Relaxed point defects in Ga2Ge2O7 (P21/c)

Each is one defect in a periodic cell, named by the atoms that it adds and removes. Nearby atoms may have rearranged, and its site needn't be the most stable one. Unless it was free, the lattice is the bulk crystal's, which may come from another functional.

Ga in place of one O atom (Ga17Ge16O55, charge -3), loosely relaxed in r2SCAN:
88
Lattice="-8.6966 0 -5.4502 2.5443 0 -10.8723 1.2722 -9.6891 -5.4362" pbc="T T T"
O -4.739 -7.551 -19.974
O -4.328 -9.634 -18.332
Ga -4.015 -7.843 -18.146
O -5.455 -6.957 -17.232
O -2.277 -4.848 -16.974
O -1.195 -9.511 -16.378
O 1.789 -7.724 -16.296
O -3.267 -7.581 -16.265
O -4.121 -2.129 -16.31
O -5.999 -0.182 -16.058
O -4.745 -4.753 -15.75
Ga 0.428 -6.636 -15.478
Ga -4.668 -6.554 -15.427
Ge 2.887 -8.731 -15.298
Ge -2.167 -8.589 -15.284
O -5.776 -7.888 -14.661
Ge -5.849 -3.915 -14.66
Ge -0.844 -3.844 -14.599
O -1.011 -7.477 -14.526
Ga -3.386 -1.863 -14.452
O -3.091 -0.055 -14.343
O -3.116 -9.482 -14.142
O -2.053 -4.901 -13.928
O -4.815 -2.843 -13.678
O 1.225 -6.962 -13.641
O 0.105 -2.725 -13.555
O -4.003 -6.669 -13.453
O -0.481 -9.652 -12.922
Ga -5.226 -8.055 -12.781
Ga -0.196 -7.864 -12.709
Ge 2.219 -5.81 -12.684
Ge -2.707 -5.787 -12.57
O -2.737 -2.092 -12.614
O -6.771 -7.42 -11.95
O 1.013 -4.868 -11.854
Ge -1.57 -0.982 -11.878
Ge -6.601 -0.928 -11.865
O -1.578 -6.917 -11.814
Ga 0.886 -3.051 -11.724
Ga -4.173 -3.103 -11.594
O -2.952 -4.608 -11.324
Ga -5.925 -4.676 -11.149
O -4.388 -7.919 -10.984
O -0.502 -2.029 -10.873
O 0.512 -7.565 -10.837
O -5.446 -1.569 -10.706
O -1.98 -9.606 -10.588
Ga -5.785 -6.775 -10.144
Ge -3.303 -8.745 -9.853
Ge 1.507 -8.697 -9.891
Ga -0.829 -6.562 -9.905
O 1.65 -2.811 -9.946
O -3.274 -2.505 -9.897
O -0.804 -4.746 -9.803
Ge -7.027 -3.832 -9.273
Ge -2.154 -3.776 -9.269
O -2.356 -7.457 -9.053
Ga 0.291 -1.83 -8.987
Ga -4.715 -1.616 -8.918
O 0.525 -0.023 -8.918
O 0.58 -9.682 -8.802
O 1.938 -5.331 -8.712
O -3.371 -4.727 -8.43
O -0.026 -6.982 -8.164
O -1.191 -2.657 -8.158
O -5.085 -6.993 -8.076
O -6.017 -2.802 -8.126
O -7.845 -4.792 -8.012
O -6.668 -0.206 -7.476
Ga -1.416 -7.883 -7.298
Ge -3.995 -5.853 -7.262
O 1.157 -2.238 -7.222
Ge 1.112 -5.782 -7.111
O -3.957 -1.954 -7.145
O -0.44 -4.904 -6.634
O -2.802 -6.848 -6.411
Ge -7.727 -1.085 -6.423
Ge -2.687 -0.971 -6.425
Ga -5.28 -3.093 -6.318
Ga -0.342 -3.131 -6.298
O 0.729 -0.055 -5.767
O -1.719 -2.097 -5.454
O -2.148 -4.808 -4.474
O -4.452 -2.672 -4.53
O 0.355 -2.74 -4.448
Ga -0.995 -1.79 -3.569
O -3.045 -0.003 -1.98
O -0.242 -2.123 -1.739

Ga in place of one O atom (Ga17Ge16O55, charge +4, atomic moments summing to 0.7 μB), loosely relaxed in r2SCAN:
88
Lattice="-8.6966 0 -5.4502 2.5443 0 -10.8723 1.2722 -9.6891 -5.4362" pbc="T T T"
O -4.817 -7.357 -19.982
O -4.252 -9.594 -18.411
Ga -3.989 -7.795 -18.22
O -5.456 -6.949 -17.253
O -2.71 -4.92 -17.295
O -0.475 -6.998 -17.235
O -1.094 -9.638 -16.377
O -3.248 -7.621 -16.399
O -3.954 -2.015 -16.151
Ga 0.3 -6.67 -15.455
Ga -4.579 -6.582 -15.498
O -4.68 -4.763 -15.53
Ge -2.184 -8.67 -15.411
Ge 2.793 -8.59 -15.233
O -1.841 -2.821 -15.235
O -6.041 -7.523 -14.563
O -1.131 -7.536 -14.558
Ge -5.759 -3.795 -14.576
O -3.207 -9.622 -14.376
Ge -0.669 -3.913 -14.438
O 1.765 -9.637 -14.33
Ga -3.278 -1.861 -14.291
O -3.054 -0.055 -14.196
O -3.839 -6.908 -13.66
O 1.065 -6.97 -13.605
O 0.27 -2.652 -13.566
O -4.714 -2.826 -13.493
O -1.601 -4.944 -13.419
Ga -5.175 -7.997 -12.844
Ga -0.381 -7.937 -12.809
Ge -2.789 -5.909 -12.601
Ge 2.093 -5.873 -12.642
O -2.471 -2.238 -12.574
O -6.487 -6.907 -11.914
Ge -6.336 -0.99 -11.919
O -1.78 -7.123 -11.771
Ga 1.179 -3.006 -11.801
Ge -1.39 -1.057 -11.828
Ga -3.914 -3.15 -11.665
O -3.844 -4.969 -11.592
O 1.172 -4.819 -11.61
O -4.464 -7.913 -10.956
O -5.26 -2.02 -10.951
O 0.432 -7.695 -10.947
O -0.222 -1.999 -10.887
O -7.242 -9.407 -10.788
O -7.196 -0.179 -10.549
O -1.165 -4.845 -10.21
Ga -5.763 -6.749 -10.091
Ge 1.616 -8.595 -10.037
Ga -0.945 -6.633 -10.047
O 1.992 -2.554 -10.004
O -5.947 -4.915 -9.927
O -3.202 -2.75 -9.863
Ge -3.389 -8.747 -9.809
Ge -7.606 -4.458 -9.806
O -2.327 -7.543 -9.057
Ge -2.052 -3.863 -9.1
Ga 0.459 -1.774 -9.053
Ga -4.649 -1.747 -9.102
Ga -7.661 -1.383 -8.841
O 1.636 -4.694 -8.376
O -5.015 -7.008 -8.275
O -0.936 -2.811 -8.167
O -0.167 -6.848 -8.139
O -2.838 -4.761 -7.835
O -6.825 -0.161 -7.458
O -1.904 -0.056 -7.519
Ga -1.569 -7.837 -7.255
Ge -4.059 -5.868 -7.274
Ge 1.033 -5.875 -7.268
O -4.166 -2.065 -7.183
O 1.171 -2.037 -7.241
Ge -2.832 -1.079 -6.501
Ga -0.279 -2.903 -6.338
Ge -7.689 -1.007 -6.096
O 0.254 -4.804 -5.998
Ga -5.191 -3.185 -6.014
O -0.808 -7.628 -5.455
O -1.738 -2.055 -5.478
O -3.344 -0.195 -4.971
O -2.24 -4.841 -4.655
O 0.7 -2.742 -4.623
Ga -2.134 -1.027 -3.642
O -0.499 -0.135 -3.58
O 0.327 -4.714 -2.83
O -2.924 -0.059 -2.088
O 0.12 -2.073 -1.745

Ga in place of one Ge atom (Ga17Ge15O56, charge -1), loosely relaxed in r2SCAN:
88
Lattice="-8.6966 0 -5.4502 2.5443 0 -10.8723 1.2722 -9.6891 -5.4362" pbc="T T T"
O -4.717 -7.607 -20.025
O -1.884 -9.633 -19.717
Ga -3.954 -7.931 -18.234
O -5.291 -6.843 -17.374
O -0.515 -7.083 -17.209
O -2.587 -4.864 -17.132
O -3.26 -7.738 -16.341
O -4.091 -1.963 -16.255
O -4.686 -4.789 -15.553
Ga -4.627 -6.62 -15.537
Ge 2.812 -8.671 -15.37
Ga 0.307 -6.667 -15.425
Ge -2.175 -8.715 -15.302
O -2 -2.787 -15.309
O -6.026 -7.552 -14.594
Ge -5.761 -3.835 -14.575
Ge -0.789 -3.843 -14.561
O -1.148 -7.52 -14.476
Ga -3.355 -1.754 -14.396
O 1.836 -9.657 -14.324
O -3.857 -6.871 -13.667
O 1.064 -6.924 -13.587
O -6.712 -4.945 -13.646
O 0.303 -2.801 -13.604
O -4.727 -2.794 -13.549
O -1.542 -4.842 -13.345
O -5.475 -9.651 -12.893
O -5.376 -0.06 -12.888
Ga -5.276 -7.841 -12.775
Ga -0.314 -7.882 -12.695
Ge -2.776 -5.857 -12.658
Ge 2.192 -5.813 -12.728
O -2.6 -2.079 -12.585
Ge -6.424 -0.996 -11.857
O -6.708 -6.97 -11.824
O -1.774 -7.033 -11.773
Ge -1.429 -1.005 -11.805
O -3.831 -4.88 -11.697
Ga -4.001 -3.071 -11.681
Ga 1.056 -3.074 -11.749
O 1.29 -4.875 -11.564
O 2.516 -9.486 -11.113
O -4.529 -7.642 -10.918
O 0.45 -7.6 -10.863
O -0.332 -2.072 -10.878
O -5.341 -1.983 -10.834
O -2.241 -0.051 -10.6
O -1.074 -4.799 -10.147
Ga -5.878 -6.578 -10.044
Ga -0.939 -6.612 -10.004
O -5.887 -4.796 -10.047
Ge -3.464 -8.684 -9.934
Ge 1.536 -8.674 -9.929
O -3.257 -2.812 -9.875
O 1.831 -2.718 -9.938
O -2.306 -7.621 -9.124
Ga -7.072 -3.806 -9.15
Ge -2.063 -3.843 -9.075
Ga 0.416 -1.782 -9.034
O 0.542 -9.685 -8.94
Ga -4.647 -1.833 -8.942
O -4.421 -0.019 -8.832
O -5.098 -6.919 -8.195
O -0.196 -6.865 -8.148
O -0.984 -2.761 -8.145
O -2.798 -5.013 -8.015
O -6.041 -2.712 -8.037
Ga -1.587 -7.885 -7.29
O 1.215 -2.14 -7.253
O -1.685 -0.01 -7.31
Ge -4.065 -5.866 -7.177
Ge 0.893 -5.827 -7.176
O -3.747 -2.246 -7.213
Ge -7.699 -0.996 -6.449
Ge -2.736 -1.038 -6.397
Ga -5.271 -3.034 -6.279
Ga -0.214 -2.983 -6.267
O -0.064 -4.798 -6.179
O -3.968 -0.14 -5.557
O -0.819 -7.607 -5.443
O -1.695 -2.083 -5.393
O -2.497 -4.874 -4.8
O 0.62 -2.524 -4.589
Ga -0.815 -1.831 -3.591
O 0.257 -4.824 -3.117
O -3.013 -0.013 -1.978
O -0.052 -2.185 -1.803
O -0.209 -0.054 -0.166

Ge in place of one O atom (Ga16Ge17O55, charge +2), loosely relaxed in r2SCAN:
88
Lattice="-8.6966 0 -5.4502 2.5443 0 -10.8723 1.2722 -9.6891 -5.4362" pbc="T T T"
O -1.979 -9.669 -19.769
O -5.217 -4.853 -18.635
Ga -4.075 -7.924 -18.185
O -5.516 -7.086 -17.207
O -2.348 -4.794 -16.944
O -3.264 -7.656 -16.352
O -1.013 -9.538 -16.297
O -4.1 -2.086 -16.254
O -5.881 -9.653 -15.974
O -4.746 -4.881 -15.63
Ga 0.315 -6.702 -15.481
Ga -4.7 -6.696 -15.447
Ge -2.182 -8.687 -15.348
Ge 3.103 -8.78 -14.78
Ge -5.712 -3.756 -14.751
Ge -0.809 -3.867 -14.561
O -1.117 -7.513 -14.521
O -6.256 -7.403 -14.446
Ga -3.293 -1.804 -14.408
O -3.137 -9.683 -14.313
O -3.987 -6.903 -13.598
O 1.11 -6.843 -13.6
O -2.007 -4.707 -13.589
O -4.67 -2.888 -13.582
O 0.258 -2.851 -13.539
O -5.537 -0.077 -12.877
O -5.481 -9.674 -12.806
Ga -0.244 -7.943 -12.789
Ge -2.814 -5.926 -12.678
Ga -5.349 -7.885 -12.613
O -2.58 -2.082 -12.6
Ge 2.164 -5.838 -12.542
O -1.714 -7.045 -11.885
O -6.77 -6.783 -11.894
Ge -1.408 -1.044 -11.759
Ga -3.975 -3.045 -11.746
Ga 1.023 -3.012 -11.715
Ge -6.482 -1.024 -11.749
O -3.826 -4.953 -11.539
O 1.181 -4.827 -11.539
O 0.485 -7.668 -10.964
O -4.454 -7.519 -10.871
O -0.441 -2.195 -10.787
O -5.345 -2.06 -10.849
O -7.25 -9.476 -10.739
O -6.112 -4.69 -10.154
Ga -0.987 -6.768 -10.108
O -1.182 -4.951 -10.149
Ga -4.717 -5.856 -10.011
O -3.173 -2.736 -9.96
O 1.914 -2.518 -9.993
Ge -3.497 -8.759 -9.944
Ge 1.515 -8.671 -9.89
Ge -2.14 -3.922 -9.153
O -2.35 -7.697 -9.125
O 0.401 -9.666 -9.023
Ge -7.06 -3.801 -8.96
Ga 0.36 -1.888 -8.966
Ga -4.57 -1.795 -9.004
O 0.417 -0.083 -9.026
O -3.507 -5.068 -8.634
O 1.655 -4.541 -8.462
O -0.218 -6.979 -8.321
O -5.319 -6.833 -8.206
O -1.04 -3.005 -8.087
O -5.967 -2.727 -8.084
Ge 1.012 -5.909 -7.688
O -1.675 -0.066 -7.375
Ga -1.515 -7.985 -7.276
O -3.714 -2.253 -7.268
Ge -4.183 -5.918 -7.152
O 1.033 -2.082 -7.097
O -2.935 -6.935 -6.456
O 0.042 -5.009 -6.392
Ge -2.721 -1.045 -6.405
Ga -5.194 -2.991 -6.258
Ge -7.73 -0.964 -6.29
Ga -0.303 -3.149 -6.234
O -3.999 -0.101 -5.673
O -0.728 -7.546 -5.463
O -1.679 -2.097 -5.39
Ge 0.669 -6.196 -4.974
O -2.285 -4.861 -4.64
O -4.396 -2.66 -4.48
O 0.411 -2.893 -4.407
Ga -0.941 -1.792 -3.534
O -2.915 -0.114 -1.929
O -0.133 -2.037 -1.752

Ge in place of one O atom (Ga16Ge17O55, charge +4), loosely relaxed in r2SCAN:
88
Lattice="-8.6966 0 -5.4502 2.5443 0 -10.8723 1.2722 -9.6891 -5.4362" pbc="T T T"
O -1.809 -9.68 -19.659
O -4.393 -9.686 -18.425
Ga -3.916 -7.991 -18.042
O 1.123 -9.688 -17.579
O -5.348 -6.959 -17.294
O -2.479 -4.81 -16.971
O -3.226 -7.646 -16.271
O -4.072 -2.005 -16.244
O -5.799 -9.609 -15.977
Ge 2.173 -9.276 -16.042
O -4.765 -4.817 -15.593
Ga -4.661 -6.632 -15.44
Ga 0.328 -6.612 -15.416
Ge -2.167 -8.742 -15.329
O -1.874 -2.693 -15.328
Ge -5.753 -3.739 -14.69
O -0.974 -7.688 -14.571
O -6.163 -7.398 -14.463
Ge -0.76 -3.817 -14.533
Ga -3.298 -1.795 -14.409
O -3.877 -6.877 -13.613
O 1.105 -6.889 -13.592
O -1.747 -4.888 -13.572
O -4.692 -2.83 -13.565
O 0.276 -2.764 -13.51
O -5.451 -9.641 -12.822
Ga -0.215 -8.01 -12.772
Ga -5.246 -7.85 -12.695
O -2.471 -2.234 -12.656
Ge -2.733 -5.927 -12.627
Ge 2.151 -5.874 -12.563
O -1.683 -7.127 -11.859
O -6.608 -6.757 -11.913
Ga -3.968 -3.046 -11.761
Ge -6.476 -0.991 -11.789
Ga 1.039 -3.055 -11.712
O -3.837 -4.948 -11.563
Ge -1.504 -1.167 -11.634
O 1.266 -4.847 -11.493
O -2.718 -0.016 -11.17
O 0.582 -7.663 -10.948
O -4.381 -7.533 -10.851
O -5.334 -2.049 -10.874
O -7.356 -9.448 -10.838
O -0.478 -2.313 -10.745
O -1.287 -4.989 -10.269
Ge -7.566 -6.399 -10.162
Ga -0.866 -6.758 -10.116
Ge -3.445 -8.801 -9.97
Ga -4.611 -5.868 -10.018
O -6.171 -4.859 -10.024
O -3.146 -2.743 -9.96
O 1.886 -2.502 -9.979
Ge 1.587 -8.674 -9.853
Ge -2.126 -3.962 -9.165
O 0.153 -0.187 -9.18
O -2.196 -7.836 -9.15
Ge -7.082 -3.725 -8.97
Ga -4.546 -1.808 -8.997
O 0.441 -9.614 -8.928
Ga 0.343 -2.008 -8.885
O -4.302 -0.03 -8.765
O -3.486 -5.11 -8.626
O 1.58 -4.478 -8.397
O -5.285 -6.896 -8.172
O -0.236 -6.792 -8.235
O -5.951 -2.757 -8.056
O -1.005 -3.174 -8.026
Ge 1 -5.798 -7.474
Ga -1.589 -7.825 -7.359
O -3.677 -2.324 -7.265
O -1.572 -0.132 -7.262
Ge -4.214 -5.9 -7.13
O 0.988 -2.047 -7.077
O -2.949 -6.899 -6.421
Ge -2.71 -1.096 -6.391
Ge -7.69 -0.948 -6.342
Ga -5.167 -2.983 -6.223
Ga -0.292 -3.189 -6.133
O 0.215 -5.034 -6.022
O -4.052 -0.19 -5.718
O -0.759 -7.546 -5.486
O -1.692 -2.135 -5.324
O -2.268 -4.795 -4.676
O 0.553 -2.668 -4.442
Ga -0.887 -1.752 -3.529
O 0.47 -4.903 -2.907
O -0.085 -2.071 -1.744

Ge in place of one O atom (Ga16Ge17O55, charge +6), loosely relaxed in r2SCAN:
88
Lattice="-8.6966 0 -5.4502 2.5443 0 -10.8723 1.2722 -9.6891 -5.4362" pbc="T T T"
O -4.773 -7.371 -19.954
O -4.222 -9.623 -18.3
Ga -3.966 -7.823 -18.242
O -0.509 -7.067 -17.219
O -5.654 -7.164 -17.129
O -3.254 -7.503 -16.459
O -3.921 -2.052 -16.195
O -4.754 -4.798 -15.599
Ge -2.195 -8.558 -15.477
Ga 0.338 -6.661 -15.468
Ga -4.6 -6.59 -15.426
Ge 2.839 -8.568 -15.268
O -1.787 -2.776 -15.32
O -1.135 -7.48 -14.592
Ge -5.744 -3.789 -14.6
O -3.276 -9.512 -14.464
O -6.095 -7.511 -14.506
Ge -0.739 -3.948 -14.466
O 1.801 -9.612 -14.362
Ga -3.241 -1.906 -14.304
O -3.056 -0.093 -14.182
O -3.887 -6.982 -13.65
O 1.041 -6.968 -13.614
O -1.923 -4.833 -13.571
O 2.931 -4.783 -13.597
O 0.187 -2.671 -13.578
O -4.69 -2.854 -13.497
Ga -0.41 -7.953 -12.857
Ga -5.255 -8.072 -12.819
Ge -2.844 -5.956 -12.613
Ge 2.067 -5.935 -12.592
O -2.464 -2.257 -12.57
O -6.489 -6.845 -11.904
Ga 1.027 -3.067 -11.864
O -1.779 -7.121 -11.814
Ge -1.429 -1.061 -11.782
Ge -6.255 -1.033 -11.789
Ga -3.887 -3.238 -11.679
O -3.91 -5.056 -11.57
O 1.16 -4.844 -11.577
O -4.493 -7.961 -10.987
O 0.371 -7.739 -10.997
O -7.201 -9.364 -10.874
O -0.219 -2.006 -10.862
O -5.169 -2.061 -10.826
O -2.521 -0.189 -10.738
O -7.179 -0.229 -10.414
O -1.134 -4.882 -10.268
Ge 1.736 -8.471 -10.231
Ga -5.714 -6.678 -10.105
Ga -0.949 -6.664 -10.068
O 2.124 -2.447 -10.086
O -5.91 -4.854 -9.864
O -3.05 -2.864 -9.91
Ge -3.43 -8.758 -9.805
Ge -7.56 -4.41 -9.684
Ga -4.153 -1.565 -9.24
O -2.301 -7.592 -9.075
Ge -1.933 -3.942 -9.067
Ga 0.505 -1.734 -9.04
O 1.589 -4.575 -8.371
O -4.967 -7.021 -8.313
O -0.852 -2.823 -8.168
O -0.186 -6.748 -8.112
O -2.693 -4.837 -7.78
O -1.955 -0.071 -7.604
O -6.94 -0.338 -7.495
Ga -1.541 -7.807 -7.261
Ge -4.02 -5.878 -7.294
O -4.104 -2.023 -7.296
Ge 1.038 -5.792 -7.25
O 1.208 -1.99 -7.164
O -5.241 -4.865 -6.555
Ge -2.799 -1.07 -6.492
Ga -0.249 -2.868 -6.339
Ga -5.118 -3.149 -6.103
O 0.333 -4.682 -5.912
Ge -7.873 -1.206 -5.923
O -0.765 -7.589 -5.472
O -1.677 -2.022 -5.47
O -3.379 -0.208 -4.99
O -2.233 -4.838 -4.634
O 0.816 -2.636 -4.399
O -0.586 -0.051 -3.683
Ga -2.244 -0.999 -3.623
Ge 0.757 -1.206 -3.313
O -2.954 -0.056 -2.036
O -0.017 -2.06 -1.802

Ge in place of one O atom (Ga16Ge17O55, charge -2), loosely relaxed in r2SCAN:
88
Lattice="-8.6966 0 -5.4502 2.5443 0 -10.8723 1.2722 -9.6891 -5.4362" pbc="T T T"
O -4.763 -7.527 -19.961
O -5.259 -4.808 -18.853
O -4.305 -9.635 -18.339
Ga -4.012 -7.843 -18.139
O -5.455 -6.968 -17.224
O -2.332 -4.855 -17.003
O -1.342 -9.565 -16.511
O -3.255 -7.573 -16.278
O -4.119 -2.14 -16.289
O -5.96 -0.135 -16.03
O -4.773 -4.766 -15.709
Ga 0.433 -6.62 -15.483
Ga -4.65 -6.57 -15.429
Ge 2.873 -8.718 -15.295
Ge -2.156 -8.61 -15.321
O -5.806 -7.855 -14.643
O -0.971 -7.54 -14.56
Ge -5.847 -3.905 -14.62
Ge -0.82 -3.84 -14.6
Ga -3.361 -1.873 -14.445
O -3.097 -0.06 -14.343
O -3.109 -9.509 -14.183
O -2.006 -4.958 -13.988
O 1.219 -6.931 -13.64
O -4.783 -2.873 -13.609
O -3.995 -6.701 -13.478
O 0.123 -2.734 -13.539
O -0.456 -9.672 -12.914
Ga -5.238 -8.03 -12.775
Ga -0.185 -7.878 -12.724
Ge 2.226 -5.808 -12.665
Ge -2.694 -5.807 -12.626
O -2.661 -2.144 -12.641
O -6.774 -7.36 -11.924
Ge -1.547 -0.991 -11.883
Ge -6.564 -0.939 -11.876
O -1.571 -6.918 -11.839
O 1.047 -4.855 -11.815
Ga 0.906 -3.04 -11.701
Ga -4.124 -3.09 -11.622
O -3.049 -4.647 -11.404
Ge -5.941 -4.692 -11.071
O -4.421 -7.864 -10.952
O 0.512 -7.575 -10.845
O -0.479 -2.009 -10.848
O -5.393 -1.661 -10.766
O -2.032 -9.586 -10.637
Ga -5.805 -6.804 -10.094
Ge -3.326 -8.736 -9.852
Ge 1.512 -8.697 -9.897
Ga -0.841 -6.569 -9.928
O -0.845 -4.746 -9.857
O 1.68 -2.786 -9.919
O -3.234 -2.534 -9.913
Ge -7.049 -3.802 -9.224
Ge -2.131 -3.77 -9.209
O -2.356 -7.463 -9.06
Ga 0.307 -1.816 -8.971
Ga -4.669 -1.639 -8.947
O 0.522 -0.006 -8.906
O 0.574 -9.66 -8.798
O 1.913 -5.275 -8.618
O -3.372 -4.738 -8.437
O -0.047 -6.957 -8.159
O -5.098 -6.979 -8.115
O -6.005 -2.777 -8.139
O -1.165 -2.663 -8.124
O -6.657 -0.178 -7.432
Ga -1.432 -7.881 -7.309
Ge -4.008 -5.851 -7.263
O 1.173 -2.242 -7.214
O -3.924 -1.985 -7.165
Ge 1.072 -5.798 -7.096
O -0.407 -4.886 -6.589
O -2.819 -6.852 -6.416
Ge -7.717 -1.069 -6.389
Ge -2.687 -0.972 -6.423
Ga -5.265 -3.082 -6.316
Ga -0.331 -3.102 -6.27
O 0.784 -0.085 -5.725
O -0.754 -7.709 -5.433
O -1.71 -2.074 -5.429
O -2.135 -4.791 -4.512
O -4.433 -2.675 -4.537
O 0.356 -2.732 -4.423
Ga -1 -1.764 -3.545
O -3.018 -0.005 -1.969
O -0.232 -2.098 -1.72

Ge in place of one O atom (Ga16Ge17O55, charge +3, atomic moments summing to 0.8 μB), loosely relaxed in r2SCAN:
88
Lattice="-8.6966 0 -5.4502 2.5443 0 -10.8723 1.2722 -9.6891 -5.4362" pbc="T T T"
O -1.936 -9.67 -19.717
O -4.474 -9.633 -18.462
Ga -3.936 -7.944 -18.038
O -5.371 -6.928 -17.282
O -2.447 -4.82 -16.987
O -3.267 -7.667 -16.258
O -4.085 -2.047 -16.252
O -5.815 -9.565 -16.016
O -4.754 -4.814 -15.578
Ga 0.336 -6.679 -15.47
Ga -4.689 -6.63 -15.419
Ge -2.17 -8.743 -15.321
O -1.852 -2.678 -15.344
Ge 2.756 -8.776 -15.098
Ge -5.76 -3.717 -14.706
O -1.014 -7.652 -14.555
O -6.208 -7.391 -14.455
Ge -0.791 -3.86 -14.544
Ga -3.287 -1.8 -14.408
O -3.936 -6.894 -13.591
O 1.094 -6.883 -13.579
O -1.952 -4.814 -13.646
O -4.714 -2.813 -13.563
O 0.287 -2.85 -13.532
O -5.485 -9.674 -12.833
Ga -0.249 -7.983 -12.766
Ga -5.281 -7.891 -12.654
O -2.492 -2.196 -12.655
Ge -2.786 -5.926 -12.638
Ge 2.127 -5.844 -12.558
O -0.319 -0.126 -12.643
O -1.7 -7.08 -11.867
O -6.625 -6.736 -11.918
Ga -3.952 -3.001 -11.762
Ge -6.493 -0.976 -11.799
Ga 1.01 -3 -11.709
Ge -1.444 -1.077 -11.722
O -3.843 -4.926 -11.549
O 1.272 -4.8 -11.488
O -2.725 -0.045 -11.119
O 0.542 -7.627 -10.948
O -4.402 -7.516 -10.851
O -5.339 -2.003 -10.885
O -7.258 -9.415 -10.788
O -0.518 -2.294 -10.77
O -1.249 -4.977 -10.237
Ga -0.932 -6.772 -10.083
Ga -4.626 -5.843 -10.02
O -6.193 -4.819 -10.046
O 1.885 -2.478 -9.985
Ge -3.473 -8.773 -9.925
Ge 1.557 -8.656 -9.879
O -3.197 -2.756 -9.946
O 0.132 -0.148 -9.301
Ge -2.128 -3.941 -9.177
O -2.274 -7.756 -9.112
O 0.408 -9.622 -9.011
Ge -7.104 -3.691 -8.971
Ga 0.311 -1.928 -8.96
Ga -4.555 -1.787 -8.985
O -4.328 -0.007 -8.748
O -3.49 -5.091 -8.631
O 1.587 -4.488 -8.419
O -5.301 -6.87 -8.173
O -0.239 -6.863 -8.234
O -1.021 -3.114 -8.053
O -5.949 -2.761 -8.06
Ge 1.003 -5.838 -7.557
Ga -1.52 -7.993 -7.279
O -3.701 -2.284 -7.252
O -1.592 -0.108 -7.258
Ge -4.171 -5.919 -7.139
O 0.987 -2.017 -7.122
O -2.938 -6.95 -6.438
Ge -2.725 -1.072 -6.37
Ge -7.725 -0.947 -6.297
Ga -0.29 -3.137 -6.187
Ga -5.174 -2.995 -6.223
O 0.207 -5.002 -6.113
O -4.021 -0.133 -5.667
O -0.761 -7.61 -5.446
O -1.7 -2.138 -5.343
Ge 1.057 -6.259 -4.822
O -2.309 -4.855 -4.67
O 0.531 -2.655 -4.461
Ga -0.937 -1.75 -3.523
O 0.476 -4.903 -2.911
O -0.101 -2.058 -1.753

Ge in place of one O atom (Ga16Ge17O55, charge +5, atomic moments summing to 0.8 μB), loosely relaxed in r2SCAN:
88
Lattice="-8.6966 0 -5.4502 2.5443 0 -10.8723 1.2722 -9.6891 -5.4362" pbc="T T T"
O -1.811 -9.674 -19.632
O -4.403 -9.671 -18.387
Ga -3.891 -7.989 -18.005
O 1.134 -9.587 -17.489
O -5.342 -6.944 -17.283
O -2.387 -4.853 -16.914
O -3.245 -7.645 -16.234
O -4.074 -2.022 -16.234
Ge 2.232 -9.226 -15.976
O -5.819 -9.575 -15.932
O -4.714 -4.783 -15.603
Ga -4.672 -6.598 -15.431
Ga 0.301 -6.602 -15.373
Ge -2.194 -8.762 -15.309
O -1.879 -2.711 -15.309
Ge -5.712 -3.689 -14.724
O -0.993 -7.705 -14.57
Ge -0.746 -3.814 -14.516
O -6.263 -7.31 -14.418
Ga -3.278 -1.787 -14.386
O -3.924 -6.862 -13.605
O 1.075 -6.934 -13.574
O -1.675 -4.95 -13.564
O -4.679 -2.808 -13.556
O 0.26 -2.722 -13.501
O -5.47 -9.658 -12.853
Ga -0.259 -8.036 -12.768
Ga -5.226 -7.885 -12.656
Ge -2.753 -5.913 -12.636
Ge 2.137 -5.916 -12.593
O -2.451 -2.226 -12.634
O -1.739 -7.15 -11.866
O -6.667 -6.814 -11.904
Ga -3.972 -3.028 -11.747
Ga 1.039 -3.021 -11.717
Ge -6.491 -0.967 -11.747
O -3.845 -4.944 -11.555
O 1.343 -4.804 -11.551
Ge -1.504 -1.131 -11.615
O -2.751 -0.01 -11.174
O 0.558 -7.65 -10.957
O -7.313 -9.445 -10.827
O -4.413 -7.549 -10.846
O -5.358 -2.052 -10.844
O -0.463 -2.265 -10.735
O -1.261 -4.973 -10.292
Ga -0.914 -6.759 -10.153
O -6.219 -4.909 -10.071
Ge -3.465 -8.815 -9.969
Ga -4.622 -5.888 -10.003
O -3.155 -2.742 -9.952
O 1.895 -2.468 -9.99
Ge 1.545 -8.647 -9.839
O -2.231 -7.821 -9.165
Ge -2.113 -3.958 -9.184
O 0.181 -0.148 -9.141
Ge -7.108 -3.763 -8.973
Ga -4.562 -1.834 -8.973
O 0.406 -9.602 -8.92
Ga 0.356 -1.977 -8.875
O -4.322 -0.05 -8.743
O -3.471 -5.123 -8.636
O 1.63 -4.456 -8.428
O -0.25 -6.808 -8.279
O -5.269 -6.89 -8.154
O -0.997 -3.162 -8.044
O -5.956 -2.858 -8.041
Ge 1.109 -5.889 -7.664
Ga -1.575 -7.836 -7.406
O -3.709 -2.348 -7.25
O -1.602 -0.153 -7.265
Ge -4.158 -5.919 -7.124
O 0.987 -2.026 -7.058
O -2.866 -6.903 -6.404
Ge -2.738 -1.115 -6.389
Ge -7.684 -0.967 -6.344
O 0.26 -5.045 -6.168
Ga -0.301 -3.185 -6.172
Ga -5.176 -3.036 -6.19
O -4.081 -0.212 -5.71
O -0.604 -7.439 -5.336
O -1.699 -2.144 -5.333
Ge 1.01 -6.218 -4.919
O -2.205 -4.785 -4.626
O 0.519 -2.727 -4.442
Ga -0.901 -1.742 -3.549
O 0.486 -5.118 -3.1
O -0.06 -2.09 -1.771
